Relaxed structures from a DFT study of these cases:
- a regular Si-Si bond with added 2 H near the interface of SiO2 on Si(001)
- a regular Si-Si bond near the interface of SiO2 on Si(001)

They can include metastable forms and reference structures, such as a clean host or a free molecule. Learned potentials proposed many of the starting structures, and made any amorphous part.

A periodic cell (H8O86Si166, charge +2), relaxed in r2SCAN:
260
Lattice="12.1738 0 0 0 12.1738 0 -0.3008 0.1299 29.8115" pbc="T T T"
O 5.95 6.149 0.014
O 0.982 8.329 0.001
Si 9.322 11.243 0.088
O 3.798 1.394 0.205
Si 2.458 8.971 0.422
Si 2.244 0.93 0.527
O 10.382 10.093 0.473
Si 7.085 10.571 0.626
Si 5.275 1.887 0.714
Si 11.913 3.922 0.703
Si 4.331 5.512 0.746
Si 11.75 7.7 0.652
Si 9.566 3.284 0.832
Si 7.608 6.671 0.795
O 9.832 0.336 0.935
Si 2.31 10.997 1.686
Si 6.094 0.065 1.95
Si 1.102 2.438 1.933
Si 3.496 7.374 1.872
Si 10.899 9.452 1.921
Si 12.091 5.87 1.978
Si 7.189 8.633 1.98
Si 4.841 3.701 2.102
Si 8.407 4.902 2.054
Si 9.644 1.399 2.174
Si 0.503 10.427 3.167
Si 4.154 11.556 3.163
Si 2.896 3.142 3.32
Si 1.735 6.639 3.287
Si 5.323 8 3.279
Si 7.806 0.691 3.425
Si 11.56 1.782 3.423
Si 10.245 5.555 3.393
Si 9.054 9.107 3.354
Si 6.637 4.283 3.452
Si 3.535 1.222 4.571
Si 1.107 8.56 4.554
Si 4.738 9.808 4.649
Si 10.864 3.668 4.69
Si 2.356 4.915 4.736
Si 5.989 6.178 4.676
Si 8.438 10.975 4.682
Si 12.111 12.121 4.719
Si 7.203 2.466 4.804
Si 9.641 7.34 4.769
Si 1.764 0.614 6.021
Si 5.322 1.831 6.031
Si 11.512 7.969 6.031
Si 2.916 9.154 5.986
Si 6.589 10.372 6.021
Si 9.06 3.071 6.089
Si 0.506 4.301 6.051
Si 4.189 5.525 6.058
Si 7.8 6.736 6.081
Si 10.258 11.561 6.057
Si 9.663 1.229 7.41
Si 1.132 2.454 7.377
Si 4.77 3.672 7.395
Si 8.424 4.899 7.426
Si 12.092 6.131 7.398
Si 3.557 7.354 7.392
Si 7.199 8.564 7.422
Si 10.87 9.757 7.426
Si 2.346 10.97 7.386
Si 5.977 12.194 7.391
Si 7.815 0.637 8.743
Si 2.947 3.076 8.749
Si 11.487 1.855 8.756
Si 6.594 4.27 8.77
Si 10.265 5.52 8.759
Si 1.744 6.721 8.758
Si 5.381 7.939 8.777
Si 9.037 9.146 8.783
Si 0.523 10.392 8.765
Si 4.162 11.571 8.756
Si -0.081 0.05 10.127
Si 3.554 1.244 10.101
Si 7.227 2.457 10.124
Si 10.892 3.691 10.117
Si 2.366 4.896 10.122
Si 5.98 6.093 10.141
Si 9.631 7.304 10.143
Si 1.116 8.546 10.1
Si 4.777 9.765 10.126
Si 8.429 10.997 10.11
Si 1.74 0.657 11.491
Si 5.385 1.842 11.454
Si 9.057 3.101 11.475
Si 0.562 4.274 11.482
Si 4.165 5.493 11.529
Si 7.809 6.677 11.515
Si 11.473 7.923 11.466
Si 2.942 9.132 11.451
Si 6.604 10.394 11.47
Si 10.253 11.623 11.465
Si 9.676 1.295 12.829
Si -0.037 6.099 12.819
Si 7.184 8.546 12.797
Si 10.826 9.762 12.777
Si 2.327 10.956 12.776
Si 5.992 12.221 12.837
Si 1.181 2.48 12.9
Si 4.805 3.635 12.857
Si 8.442 4.864 12.925
Si 3.527 7.344 12.864
Si 8.986 9.193 14.13
Si 0.495 10.318 14.097
Si 4.138 11.544 14.137
Si 7.827 0.746 14.169
Si 11.492 1.898 14.22
Si 10.352 5.509 14.194
Si 5.371 7.974 14.176
Si 3.047 3.007 14.291
Si 6.578 4.221 14.287
Si 1.732 6.694 14.261
Si 9.722 7.399 15.448
Si 8.369 11.063 15.444
Si -0.103 12.147 15.424
Si 5.979 6.159 15.499
Si 3.589 1.096 15.627
Si 10.92 3.709 15.643
Si 2.504 4.886 15.608
Si 1.048 8.543 15.572
Si 4.772 9.777 15.563
Si 7.159 2.394 15.758
Si 7.946 6.585 16.662
Si 10.278 11.44 16.733
Si 1.776 0.096 16.805
Si 2.828 9.349 16.834
Si 6.441 10.925 16.784
Si 8.897 3.554 16.91
Si 0.678 4.324 16.927
Si 11.249 8.466 16.904
Si 5.543 1.047 16.989
Si 4.307 5.565 17.023
O 8.299 5.064 17.163
O 10.726 9.959 17.275
O 2.324 10.819 17.338
O 0.398 5.787 17.593
H 4.798 4.348 17.737
H 10.032 0.158 17.897
O 7.845 7.624 17.918
O 1.265 0.769 18.198
O 1.025 3.362 18.206
O 3.066 8.422 18.185
O 6.885 10.164 18.189
O 11.354 7.852 18.418
O 9.252 3.107 18.453
Si 4.147 7.296 18.655
Si 11.728 6.351 18.845
Si 7.026 8.677 18.815
Si 1.59 2.099 19.033
O 10.392 5.476 19.026
O 5.536 8.075 18.985
Si 4.609 1.361 19.174
O 3.201 2.207 19.22
Si 9.7 4.147 19.618
O 4.329 12.038 19.789
O 3.737 6.707 20.145
O 5.612 2.15 20.184
O 0.462 6.333 20.168
O 7.825 8.806 20.216
O 0.814 1.964 20.451
O 10.79 3.417 20.529
O 8.439 4.629 20.487
H 2.145 10.98 20.574
O 6.119 5.755 20.841
O 7.992 1.455 21.048
Si 3.467 11.401 21.023
O 10.598 0.864 21.116
H 2.409 8.016 21.092
O 8.735 11.13 21.14
Si 11.564 2.176 21.174
Si 4.728 6.367 21.391
Si 6.548 2.019 21.488
Si 8.148 9.679 21.529
Si 9.116 0.442 21.62
Si 7.29 4.905 21.553
Si 0.597 6.899 21.664
O 4.25 10.127 21.663
O 1.765 8.004 21.808
O 6.718 3.501 22.128
O 11.373 7.569 22.115
O 3.331 0.357 22.188
O 5.054 7.705 22.243
O 4.048 5.23 22.328
O 6.766 9.793 22.366
O 9.231 8.986 22.493
O 5.853 1.07 22.621
O 0.876 5.607 22.613
Si 5.257 9.274 22.564
O 11.825 2.587 22.725
O 7.801 5.766 22.842
O 9.028 0.568 23.239
Si 4.331 1.119 23.19
O 3.885 2.675 23.224
O 10.075 4.56 23.199
Si 10.418 8.205 23.225
Si 3.917 4.227 23.574
Si 11.081 3.468 23.849
Si 9.043 5.604 23.854
O 9.748 7.023 24.136
Si 1.132 5.303 24.165
O 11.272 9.146 24.24
O 4.983 9.476 24.182
O 11.294 0.2 24.446
O 2.57 4.604 24.387
Si 9.859 0.928 24.56
O 4.243 0.417 24.66
O 0.007 4.273 24.729
O 5.12 4.518 24.67
O 10.147 2.509 24.761
O 1.111 6.697 24.975
O 1.688 11.945 24.97
O 4.723 7.081 25.155
O 8.545 5.021 25.298
Si 5.339 8.562 25.438
Si 0.208 12.134 25.6
O 6.979 8.358 25.702
Si 3.082 12.271 25.738
O 9.051 0.416 25.849
Si 4.918 5.628 25.795
Si 11.165 9.362 25.844
O 9.559 9.355 26.119
H 6.754 6.908 26.249
O 11.89 10.743 26.32
Si 1.124 7.392 26.427
O 0.313 1.311 26.539
O 6.459 5.967 26.543
O 2.244 8.564 26.464
O 11.862 8.119 26.644
Si 8.051 9.242 26.639
O 2.912 1.404 26.689
Si 7.894 5.021 26.741
O 7.414 10.723 26.75
O 3.319 11.03 26.75
O 3.886 5.211 26.928
O 4.783 8.978 26.897
Si 8.245 12.084 27.124
O 7.235 3.653 27.213
Si 3.28 9.51 27.264
Si 1.56 1.921 27.423
O 1.487 6.209 27.499
O 1.788 3.55 27.566
O 7.26 1.068 27.665
Si 2.513 4.984 27.803
O 8.758 5.855 27.805
O 8.103 8.411 28.029
O 9.252 11.678 28.318
Si 7.238 2.511 28.387
Si 8.792 7.16 28.827
O 3.016 9.36 28.849
O 1.272 1.226 28.857
H -0.156 4.303 29.106
H 5.442 6.917 29.122
O 8.558 2.852 29.244
H 5.99 10.456 29.201
O 5.878 2.57 29.256
O 3.092 5.147 29.315
O 10.315 7.46 29.287

A periodic cell (H8O86Si166, charge +1, net moment 1 μB), relaxed in r2SCAN:
260
Lattice="12.1738 0 0 0 12.1738 0 -0.3008 0.1299 29.8115" pbc="T T T"
O 1.058 8.346 0.006
Si 9.374 11.253 0.101
O 3.827 1.385 0.165
Si 2.55 8.988 0.44
O 10.395 10.039 0.43
Si 2.278 0.928 0.516
Si 4.188 5.477 0.561
Si 7.131 10.6 0.617
Si 5.293 1.93 0.677
Si 11.939 3.886 0.712
Si 11.861 7.714 0.68
Si 9.609 3.244 0.887
Si 8.095 6.822 0.921
O 9.949 0.256 1.039
Si 2.356 11.009 1.694
Si 3.523 7.33 1.837
Si 6.13 0.102 1.921
Si 1.146 2.428 1.946
Si 10.908 9.45 1.901
Si 4.806 3.753 2.025
Si 12.105 5.841 1.969
Si 7.256 8.677 1.977
Si 8.495 4.903 2.075
Si 9.704 1.369 2.228
Si 5.363 7.983 3.22
Si 0.532 10.426 3.152
Si 4.201 11.576 3.156
Si 2.941 3.139 3.317
Si 1.762 6.659 3.268
Si 7.828 0.701 3.431
Si 6.632 4.312 3.37
Si 10.299 5.522 3.434
Si 9.08 9.149 3.377
Si 11.616 1.784 3.458
Si 1.127 8.563 4.55
Si 3.57 1.228 4.575
Si 6.019 6.183 4.645
Si 4.782 9.795 4.608
Si 10.932 3.663 4.736
Si 2.378 4.92 4.719
Si 8.476 11.004 4.71
Si -0.024 12.111 4.73
Si 7.219 2.51 4.761
Si 9.678 7.349 4.76
Si 1.805 0.611 6.027
Si 5.36 1.849 6.019
Si 4.218 5.538 6.035
Si 11.536 7.98 6.035
Si 2.955 9.161 5.963
Si 6.613 10.372 6.013
Si 9.078 3.084 6.076
Si 0.562 4.306 6.08
Si 7.826 6.742 6.062
Si 10.293 11.584 6.077
Si 9.685 1.252 7.415
Si 1.172 2.452 7.391
Si 4.794 3.686 7.384
Si 8.449 4.911 7.419
Si -0.053 6.143 7.405
Si 3.583 7.361 7.378
Si 7.223 8.565 7.413
Si 10.894 9.766 7.433
Si 2.381 10.966 7.384
Si 6.004 12.203 7.378
Si 7.837 0.643 8.742
Si 11.511 1.872 8.759
Si 2.983 3.082 8.755
Si 6.616 4.282 8.763
Si 10.287 5.529 8.759
Si 1.773 6.735 8.757
Si 5.404 7.945 8.77
Si 9.055 9.151 8.783
Si 0.551 10.398 8.765
Si 4.192 11.58 8.752
Si -0.062 0.058 10.124
Si 3.581 1.249 10.104
Si 7.244 2.465 10.12
Si 10.912 3.704 10.123
Si 2.388 4.905 10.122
Si 5.999 6.101 10.14
Si 9.649 7.311 10.146
Si 1.139 8.555 10.105
Si 4.801 9.771 10.123
Si 8.445 11.002 10.111
Si 1.759 0.667 11.49
Si 5.407 1.85 11.46
Si 9.072 3.109 11.477
Si 0.582 4.288 11.486
Si 4.183 5.501 11.531
Si 7.825 6.685 11.519
Si 11.491 7.932 11.468
Si 2.964 9.144 11.454
Si 6.621 10.401 11.475
Si 10.27 11.629 11.464
Si 9.687 1.3 12.829
Si -0.024 6.11 12.826
Si 7.196 8.553 12.803
Si 10.84 9.77 12.78
Si 2.343 10.967 12.778
Si 6.005 12.227 12.844
Si 1.197 2.489 12.9
Si 4.818 3.643 12.862
Si 8.452 4.871 12.931
Si 3.543 7.353 12.868
Si 8.997 9.202 14.136
Si 0.51 10.328 14.099
Si 4.147 11.556 14.148
Si 7.838 0.751 14.176
Si 11.504 1.905 14.216
Si 10.361 5.52 14.201
Si 5.381 7.983 14.185
Si 3.06 3.015 14.298
Si 6.586 4.231 14.296
Si 1.747 6.703 14.267
Si -0.094 12.156 15.425
Si 5.98 6.167 15.513
Si 9.723 7.408 15.459
Si 8.373 11.069 15.454
Si 3.593 1.105 15.645
Si 10.927 3.711 15.64
Si 2.512 4.892 15.616
Si 1.058 8.554 15.574
Si 4.776 9.786 15.571
Si 7.158 2.396 15.764
Si 7.946 6.594 16.678
Si 10.286 11.45 16.734
Si 1.773 0.108 16.823
Si 2.832 9.36 16.846
Si 6.444 10.929 16.797
Si 8.9 3.556 16.903
Si 0.681 4.322 16.929
Si 11.257 8.477 16.902
Si 5.543 1.053 17.013
Si 4.307 5.572 17.041
O 8.303 5.067 17.154
O 10.741 9.972 17.276
O 2.327 10.831 17.35
O 0.387 5.79 17.577
H 4.799 4.349 17.744
H 10.044 0.17 17.898
O 7.838 7.618 17.946
O 1.243 0.775 18.214
O 1.029 3.368 18.213
O 3.062 8.425 18.192
O 6.881 10.157 18.196
O 9.256 3.109 18.443
O 11.362 7.859 18.413
Si 4.132 7.297 18.683
Si 11.721 6.352 18.833
Si 7.016 8.676 18.84
O 10.378 5.488 19.006
O 5.524 8.076 19.004
Si 1.569 2.103 19.058
Si 4.601 1.362 19.208
O 3.181 2.189 19.247
Si 9.674 4.167 19.606
O 4.348 12.033 19.82
O 5.593 2.178 20.203
O 0.459 6.32 20.151
O 3.696 6.71 20.166
O 7.813 8.823 20.238
O 8.392 4.655 20.436
O 0.775 1.994 20.468
O 10.755 3.45 20.537
H 2.158 10.986 20.581
O 6.047 5.716 20.798
O 7.97 1.474 21.049
O 10.571 0.895 21.14
H 2.399 8.006 21.11
Si 3.474 11.402 21.056
Si 11.525 2.215 21.199
O 8.708 11.155 21.159
Si 4.695 6.356 21.414
Si 6.535 2.049 21.508
Si 7.257 4.933 21.521
Si 9.087 0.467 21.642
Si 0.556 6.919 21.638
Si 8.121 9.703 21.556
O 4.231 10.132 21.723
O 1.71 8.037 21.783
O 11.314 7.586 22.036
O 6.732 3.528 22.139
O 3.323 0.382 22.19
O 5.062 7.705 22.214
O 4.032 5.255 22.399
O 6.741 9.811 22.385
O 9.22 9.031 22.517
O 5.84 1.1 22.636
O 0.809 5.645 22.61
Si 5.243 9.259 22.614
O 11.761 2.65 22.745
O 7.755 5.862 22.758
Si 4.314 1.149 23.203
O 3.861 2.697 23.222
O 9.907 4.537 23.244
Si 10.398 8.196 23.197
O 8.988 0.605 23.257
Si 3.864 4.239 23.645
Si 10.985 3.51 23.873
Si 8.914 5.654 23.862
O 9.736 7.021 24.107
Si 1.06 5.328 24.161
O 11.32 9.085 24.209
O 4.967 9.382 24.219
O 11.25 0.178 24.428
O 2.451 4.558 24.361
Si 9.829 0.936 24.583
O 4.228 0.43 24.663
O -0.115 4.365 24.733
O 10.131 2.507 24.808
O 4.997 4.466 24.798
O 1.67 11.965 24.915
O 1.086 6.731 24.97
O 4.772 7 25.222
O 8.297 5.177 25.276
Si 5.407 8.467 25.478
O 7.037 8.44 25.645
Si 0.193 12.114 25.556
Si 3.057 12.255 25.72
Si 11.152 9.366 25.79
O 9.039 0.426 25.876
Si 4.883 5.575 25.967
O 9.563 9.41 26.042
O -0.248 10.705 26.271
Si 1.091 7.37 26.443
O 0.255 1.244 26.544
O 2.217 8.514 26.549
Si 8.056 9.262 26.599
O 2.858 1.369 26.692
O 11.8 8.114 26.679
O 3.277 10.987 26.694
Si 7.733 5.079 26.769
O 7.443 10.741 26.811
O 3.644 5.233 26.944
O 6.223 5.685 26.889
O 4.798 8.963 26.895
O 7.517 3.549 27.2
Si 8.265 12.092 27.172
Si 3.311 9.482 27.264
Si 1.494 1.875 27.412
O 1.61 3.502 27.482
O 1.262 6.165 27.517
O 7.252 1.027 27.746
Si 2.305 4.935 27.813
O 8.743 5.901 27.765
O 8.239 8.495 28.019
H 11.083 7.747 28.122
O 9.322 11.738 28.346
Si 7.3 2.5 28.406
H 5.454 5.779 28.686
Si 8.849 7.194 28.754
O 1.256 1.2 28.867
O 3.055 9.425 28.857
O 10.581 7.523 28.97
H -0.164 4.263 29.109
O 5.901 2.637 29.225
H 6.045 10.464 29.194
O 8.579 2.743 29.357
O 2.714 4.992 29.379
O 5.124 6.219 29.482

A periodic cell (H8O86Si166, charge +2), relaxed in r2SCAN:
260
Lattice="12.1738 0 0 0 12.1738 0 -0.3008 0.1299 29.8115" pbc="T T T"
O 1.048 8.34 -0.001
Si 9.351 11.238 0.086
O 3.822 1.408 0.181
Si 2.547 8.993 0.41
O 10.369 10.02 0.418
Si 2.277 0.928 0.522
Si 7.102 10.582 0.599
Si 5.302 1.919 0.674
Si 11.925 3.878 0.693
Si 4.388 5.506 0.688
Si 11.865 7.717 0.706
Si 7.615 6.648 0.764
Si 9.587 3.235 0.864
O 9.92 0.24 1.027
Si 2.35 11.003 1.683
Si 3.558 7.368 1.835
Si 6.12 0.086 1.917
Si 1.133 2.425 1.939
Si 7.196 8.627 1.936
Si 10.899 9.46 1.895
Si 8.44 4.895 2.044
Si 12.11 5.827 1.958
Si 4.852 3.71 2.085
Si 9.687 1.36 2.211
Si 0.526 10.427 3.142
Si 1.774 6.644 3.246
Si 4.19 11.572 3.152
Si 2.923 3.144 3.316
Si 5.353 8 3.268
Si 9.058 9.089 3.329
Si 7.818 0.688 3.422
Si 11.597 1.781 3.442
Si 6.654 4.287 3.433
Si 10.263 5.554 3.388
Si 1.129 8.558 4.529
Si 3.559 1.226 4.568
Si 4.764 9.813 4.633
Si 10.89 3.67 4.692
Si 2.371 4.921 4.72
Si 6.011 6.177 4.667
Si 8.451 10.966 4.667
Si -0.038 12.11 4.718
Si 7.22 2.472 4.793
Si 9.662 7.341 4.761
Si 1.789 0.61 6.018
Si 5.342 1.837 6.027
Si 0.529 4.309 6.049
Si 4.205 5.532 6.046
Si 11.535 7.971 6.018
Si 2.937 9.158 5.968
Si 6.609 10.367 6.016
Si 10.273 11.555 6.045
Si 9.076 3.074 6.082
Si 7.818 6.736 6.076
Si 9.679 1.228 7.4
Si 1.149 2.454 7.37
Si 4.783 3.678 7.388
Si 8.441 4.9 7.424
Si -0.066 6.137 7.395
Si 3.572 7.359 7.382
Si 7.216 8.562 7.419
Si 10.888 9.756 7.419
Si 2.366 10.967 7.382
Si 5.996 12.195 7.383
Si 7.832 0.64 8.739
Si 11.502 1.858 8.748
Si 2.961 3.079 8.745
Si 6.606 4.275 8.765
Si 10.28 5.524 8.758
Si 1.76 6.728 8.754
Si 5.394 7.941 8.773
Si 9.053 9.147 8.78
Si 0.539 10.395 8.76
Si 4.181 11.572 8.751
Si -0.068 0.053 10.123
Si 3.568 1.246 10.096
Si 7.239 2.46 10.121
Si 10.904 3.693 10.114
Si 2.377 4.9 10.118
Si 5.991 6.096 10.139
Si 9.644 7.307 10.144
Si 1.129 8.551 10.1
Si 4.791 9.767 10.124
Si 8.443 10.999 10.108
Si 1.753 0.661 11.488
Si 5.396 1.846 11.453
Si 9.067 3.105 11.475
Si 0.573 4.279 11.481
Si 4.174 5.496 11.528
Si 7.819 6.682 11.516
Si 11.485 7.93 11.467
Si 2.954 9.138 11.452
Si 6.616 10.397 11.47
Si 10.265 11.628 11.465
Si 9.685 1.299 12.831
Si -0.029 6.105 12.82
Si 7.192 8.55 12.8
Si 10.835 9.768 12.781
Si 2.338 10.962 12.778
Si 6 12.224 12.838
Si 1.193 2.485 12.899
Si 4.812 3.639 12.858
Si 8.448 4.868 12.927
Si 3.537 7.349 12.865
Si 8.993 9.199 14.135
Si 0.505 10.328 14.101
Si 4.145 11.552 14.145
Si 7.833 0.747 14.171
Si 11.503 1.906 14.219
Si 10.357 5.519 14.196
Si 5.378 7.98 14.181
Si 3.056 3.013 14.297
Si 6.582 4.228 14.291
Si 1.741 6.699 14.263
Si -0.095 12.158 15.429
Si 5.981 6.165 15.508
Si 9.722 7.405 15.457
Si 8.371 11.068 15.452
Si 3.594 1.102 15.641
Si 10.93 3.719 15.64
Si 2.512 4.892 15.614
Si 1.056 8.549 15.572
Si 4.779 9.783 15.568
Si 7.158 2.393 15.758
Si 7.947 6.588 16.676
Si 10.284 11.447 16.735
Si 1.776 0.107 16.824
Si 2.833 9.356 16.839
Si 6.446 10.925 16.801
Si 8.902 3.551 16.895
Si 0.686 4.331 16.935
Si 11.256 8.472 16.904
Si 5.546 1.052 17.009
Si 4.309 5.574 17.037
O 8.3 5.059 17.15
O 10.738 9.967 17.271
O 2.326 10.826 17.341
O 0.418 5.793 17.607
H 4.801 4.349 17.737
H 10.038 0.164 17.9
O 7.841 7.611 17.945
O 1.261 0.77 18.221
O 1.027 3.359 18.204
O 3.068 8.428 18.186
O 6.889 10.152 18.197
O 9.264 3.098 18.432
O 11.36 7.856 18.415
Si 4.138 7.301 18.679
Si 11.725 6.353 18.847
Si 7.026 8.67 18.843
O 10.387 5.475 18.992
O 5.531 8.075 19.008
Si 1.579 2.105 19.057
Si 4.607 1.372 19.202
O 3.19 2.205 19.246
Si 9.679 4.158 19.594
O 4.342 12.044 19.808
O 5.608 2.174 20.199
O 0.428 6.333 20.189
O 3.694 6.715 20.159
O 7.832 8.809 20.239
O 8.391 4.651 20.412
O 0.784 2.002 20.468
O 10.75 3.445 20.539
H 2.14 11.015 20.571
O 6.047 5.718 20.785
Si 3.465 11.41 21.038
O 10.585 0.887 21.133
O 7.987 1.477 21.06
H 2.387 8.017 21.116
O 8.72 11.151 21.135
Si 11.531 2.212 21.192
Si 4.697 6.363 21.401
Si 6.548 2.051 21.506
Si 7.261 4.935 21.499
Si 8.128 9.706 21.549
Si 9.103 0.457 21.631
Si 0.543 6.94 21.672
O 4.215 10.123 21.681
O 1.714 8.041 21.805
O 6.74 3.534 22.131
O 11.315 7.627 22.084
O 3.334 0.371 22.195
O 5.07 7.711 22.202
O 4.033 5.263 22.386
O 6.734 9.831 22.354
O 5.852 1.105 22.637
O 9.209 9.059 22.555
Si 5.239 9.272 22.576
O 11.759 2.643 22.743
O 0.789 5.676 22.661
O 7.773 5.871 22.727
Si 4.325 1.149 23.196
O 3.865 2.696 23.21
Si 10.386 8.222 23.239
O 9.013 0.566 23.252
O 9.935 4.562 23.255
Si 3.874 4.239 23.623
Si 8.915 5.666 23.843
Si 10.99 3.503 23.873
O 9.713 7.037 24.135
Si 1.062 5.313 24.195
O 4.963 9.421 24.185
O 11.301 9.093 24.279
O 2.469 4.56 24.355
O 11.261 0.191 24.477
Si 9.828 0.933 24.581
O 4.239 0.445 24.666
O 10.107 2.51 24.793
O -0.095 4.319 24.753
O 5.03 4.466 24.765
O 1.68 11.975 24.957
O 1.064 6.678 25.068
O 4.852 7.013 25.126
O 8.255 5.173 25.241
Si 5.425 8.494 25.42
O 7.054 8.474 25.597
Si 0.206 12.142 25.601
Si 3.079 12.269 25.732
O 9.017 0.436 25.871
Si 4.915 5.606 25.895
Si 11.165 9.38 25.86
O 9.579 9.414 26.15
O -0.237 10.73 26.326
Si 1.088 7.366 26.514
O 2.207 8.527 26.543
O 0.294 1.302 26.559
Si 8.04 9.273 26.597
O 2.897 1.382 26.715
Si 7.706 5.059 26.729
O 3.317 10.994 26.701
O 3.635 5.327 26.821
O 11.8 8.12 26.761
O 7.42 10.745 26.813
O 6.21 5.711 26.908
O 4.798 8.927 26.857
O 7.468 3.537 27.167
Si 3.322 9.48 27.237
Si 8.248 12.094 27.162
Si 1.543 1.907 27.437
O 1.73 3.536 27.599
O 1.321 6.199 27.636
O 8.713 5.869 27.743
O 7.228 1.018 27.751
Si 2.419 4.994 27.818
O 8.125 8.462 28.015
H 10.945 7.709 28.189
O 9.302 11.734 28.338
Si 7.281 2.497 28.386
Si 8.733 7.158 28.731
H 5.795 6.035 28.786
O 3.076 9.396 28.839
O 1.267 1.203 28.873
O 10.445 7.497 29.043
H -0.161 4.268 29.096
O 5.896 2.651 29.229
H 6.007 10.469 29.178
O 8.571 2.759 29.317
O 3.115 5.128 29.292
O 5.726 6.181 29.76
